Relaxed structures: YTlBr4

A uniaxial stress strained YTlBr4 along [001]. Positive strain is tensile. Indices refer to the conventional cell of the ordered crystal (Cmmm). The atoms and the rest of the lattice relaxed, so that the only stress is the imposed one.

YTlBr4 (Cmmm), +0.75% uniaxial strain along [001], relaxed in PBEsol (VASP):
{"group": "Cmmm", "cell": {"a": 10.181, "b": 10.436, "c": 4.256}, "sites": [["Br", "4g", 0.233, 0, 0], ["Br", "4j", 0, 0.3213, 0.5], ["Tl", "2d", 0, 0, 0.5], ["Y", "2b", 0, 0.5, 0]]}

YTlBr4 (Cmmm), +1.5% uniaxial strain along [001], relaxed in PBEsol (VASP):
{"group": "Cmmm", "cell": {"a": 10.156, "b": 10.411, "c": 4.288}, "sites": [["Br", "4g", 0.2325, 0, 0], ["Br", "4j", 0, 0.3218, 0.5], ["Tl", "2d", 0, 0, 0.5], ["Y", "2b", 0, 0.5, 0]]}

YTlBr4 (Cmmm), +2.25% uniaxial strain along [001], relaxed in PBEsol (VASP):
{"group": "Cmmm", "cell": {"a": 10.131, "b": 10.385, "c": 4.319}, "sites": [["Br", "4g", 0.2319, 0, 0], ["Br", "4j", 0, 0.3224, 0.5], ["Tl", "2d", 0, 0, 0.5], ["Y", "2b", 0, 0.5, 0]]}

YTlBr4 (Cmmm), +2.25% uniaxial strain along [001], other dimensions held, relaxed in PBEsol (VASP):
{"group": "Cmmm", "cell": {"a": 10.205, "b": 10.463, "c": 4.319}, "sites": [["Br", "4g", 0.2331, 0, 0], ["Br", "4j", 0, 0.3234, 0.5], ["Tl", "2d", 0, 0, 0.5], ["Y", "2b", 0, 0.5, 0]]}
